Relaxed structures from a DFT study of O2 adsorbed on Cu(111)

They can include metastable forms and reference structures, such as a clean host or a free molecule. Learned potentials proposed many of the starting structures, and made any amorphous part.

A slab (Cu64O2), relaxed in rev-vdW-DF2 with the first 32 atoms held:
66
Lattice="10.2041 0 0 -5.102 8.837 0 0 0 20" pbc="T T F"
Cu 1.276 0.736 6
Cu 3.826 0.736 6
Cu 6.378 0.736 6
Cu 8.929 0.736 6
Cu 0 2.946 6
Cu 2.551 2.946 6
Cu 5.102 2.946 6
Cu 7.653 2.946 6
Cu -1.276 5.155 6
Cu 1.275 5.155 6
Cu 3.826 5.155 6
Cu 6.378 5.155 6
Cu -2.551 7.364 6
Cu 0 7.364 6
Cu 2.551 7.364 6
Cu 5.102 7.364 6
Cu 0 0 8.083
Cu 2.551 0 8.083
Cu 5.102 0 8.083
Cu 7.653 0 8.083
Cu -1.276 2.209 8.083
Cu 1.275 2.209 8.083
Cu 3.826 2.209 8.083
Cu 6.378 2.209 8.083
Cu -2.551 4.418 8.083
Cu 0 4.418 8.083
Cu 2.551 4.418 8.083
Cu 5.102 4.418 8.083
Cu -3.827 6.628 8.083
Cu -1.276 6.628 8.083
Cu 1.276 6.628 8.083
Cu 3.826 6.628 8.083
Cu 7.616 1.483 10.14
Cu 3.809 3.703 10.126
Cu 6.373 3.689 10.13
Cu -2.556 5.889 10.131
Cu -0.028 5.915 10.142
Cu 2.53 5.905 10.142
Cu 5.096 5.894 10.125
Cu -3.853 8.107 10.145
Cu 1.244 8.114 10.149
Cu 3.802 8.106 10.144
Cu -0.025 1.488 10.161
Cu 2.51 1.489 10.173
Cu 5.046 1.48 10.174
Cu -1.256 3.672 10.19
Cu 1.263 3.688 10.176
Cu -1.313 8.145 10.186
Cu 1.121 0.566 12.195
Cu 8.818 0.719 12.179
Cu 6.306 0.756 12.214
Cu 7.65 2.948 12.211
Cu 5.141 2.99 12.174
Cu 2.642 3.123 12.191
Cu -1.281 5.144 12.216
Cu 1.235 5.224 12.19
Cu 3.825 5.221 12.181
Cu 6.373 5.157 12.198
Cu -2.579 7.316 12.189
Cu 5.034 7.313 12.187
Cu -0.058 7.405 12.22
Cu 2.489 7.386 12.212
Cu 3.71 0.772 12.347
Cu 0.035 2.931 12.341
O 1.118 1.75 13.704
O 2.606 1.973 13.723

A slab (Cu64O2), relaxed in rev-vdW-DF2 with the first 32 atoms held:
66
Lattice="10.2041 0 0 -5.102 8.837 0 0 0 20" pbc="T T F"
Cu 1.276 0.736 6
Cu 3.826 0.736 6
Cu 6.378 0.736 6
Cu 8.929 0.736 6
Cu 0 2.946 6
Cu 2.551 2.946 6
Cu 5.102 2.946 6
Cu 7.653 2.946 6
Cu -1.276 5.155 6
Cu 1.275 5.155 6
Cu 3.826 5.155 6
Cu 6.378 5.155 6
Cu -2.551 7.364 6
Cu 0 7.364 6
Cu 2.551 7.364 6
Cu 5.102 7.364 6
Cu 0 0 8.083
Cu 2.551 0 8.083
Cu 5.102 0 8.083
Cu 7.653 0 8.083
Cu -1.276 2.209 8.083
Cu 1.275 2.209 8.083
Cu 3.826 2.209 8.083
Cu 6.378 2.209 8.083
Cu -2.551 4.418 8.083
Cu 0 4.418 8.083
Cu 2.551 4.418 8.083
Cu 5.102 4.418 8.083
Cu -3.827 6.628 8.083
Cu -1.276 6.628 8.083
Cu 1.276 6.628 8.083
Cu 3.826 6.628 8.083
Cu -0.035 1.487 10.133
Cu 2.525 1.482 10.142
Cu 5.074 1.487 10.149
Cu 7.622 1.488 10.135
Cu 1.248 3.691 10.136
Cu 3.802 3.697 10.148
Cu 2.53 5.912 10.136
Cu 5.085 5.91 10.144
Cu 3.794 8.122 10.133
Cu -1.306 3.719 10.173
Cu 6.354 3.703 10.154
Cu -2.563 5.913 10.182
Cu -0.029 5.91 10.166
Cu -3.838 8.108 10.157
Cu -1.305 8.101 10.183
Cu 1.223 8.108 10.176
Cu 1.221 0.786 12.189
Cu 3.797 0.787 12.193
Cu 6.349 0.763 12.201
Cu 8.885 0.759 12.201
Cu -0.017 2.938 12.195
Cu 2.534 2.958 12.208
Cu 5.076 2.966 12.215
Cu 7.617 2.951 12.197
Cu 1.313 5.135 12.162
Cu 3.81 5.169 12.207
Cu 6.331 5.163 12.204
Cu 2.535 7.383 12.195
Cu 5.027 7.391 12.187
Cu -1.256 5.094 12.274
Cu -2.682 7.445 12.261
Cu 0.025 7.391 12.287
O -0.841 6.356 13.734
O -2.139 6.955 14.003

A slab (Cu64O2), relaxed in rev-vdW-DF2 with the first 32 atoms held:
66
Lattice="10.2041 0 0 -5.102 8.837 0 0 0 20" pbc="T T F"
Cu 1.276 0.736 6
Cu 3.826 0.736 6
Cu 6.378 0.736 6
Cu 8.929 0.736 6
Cu 0 2.946 6
Cu 2.551 2.946 6
Cu 5.102 2.946 6
Cu 7.653 2.946 6
Cu -1.276 5.155 6
Cu 1.275 5.155 6
Cu 3.826 5.155 6
Cu 6.378 5.155 6
Cu -2.551 7.364 6
Cu 0 7.364 6
Cu 2.551 7.364 6
Cu 5.102 7.364 6
Cu 0 0 8.083
Cu 2.551 0 8.083
Cu 5.102 0 8.083
Cu 7.653 0 8.083
Cu -1.276 2.209 8.083
Cu 1.275 2.209 8.083
Cu 3.826 2.209 8.083
Cu 6.378 2.209 8.083
Cu -2.551 4.418 8.083
Cu 0 4.418 8.083
Cu 2.551 4.418 8.083
Cu 5.102 4.418 8.083
Cu -3.827 6.628 8.083
Cu -1.276 6.628 8.083
Cu 1.276 6.628 8.083
Cu 3.826 6.628 8.083
Cu 2.526 1.482 10.145
Cu 5.081 1.482 10.142
Cu 6.37 3.698 10.139
Cu -2.595 5.902 10.133
Cu -0.026 5.914 10.128
Cu -3.869 8.101 10.132
Cu -1.318 8.105 10.125
Cu 1.253 8.119 10.143
Cu 3.808 8.127 10.143
Cu -0.011 1.52 10.19
Cu 7.64 1.492 10.151
Cu -1.259 3.695 10.177
Cu 1.274 3.699 10.177
Cu 3.809 3.702 10.159
Cu 2.52 5.902 10.178
Cu 5.035 5.889 10.19
Cu 1.248 0.69 12.189
Cu 3.835 0.688 12.187
Cu 6.382 0.762 12.213
Cu 8.93 0.78 12.219
Cu 2.649 2.781 12.189
Cu 5.157 2.932 12.175
Cu 7.67 2.97 12.211
Cu -1.371 5.204 12.176
Cu 6.32 5.16 12.207
Cu 1.134 5.333 12.19
Cu -2.607 7.369 12.201
Cu -0.054 7.434 12.183
Cu 2.533 7.439 12.19
Cu 5.048 7.357 12.213
Cu 3.73 5.146 12.34
Cu 0.065 2.98 12.355
O 2.651 3.976 13.696
O 1.151 4.167 13.717
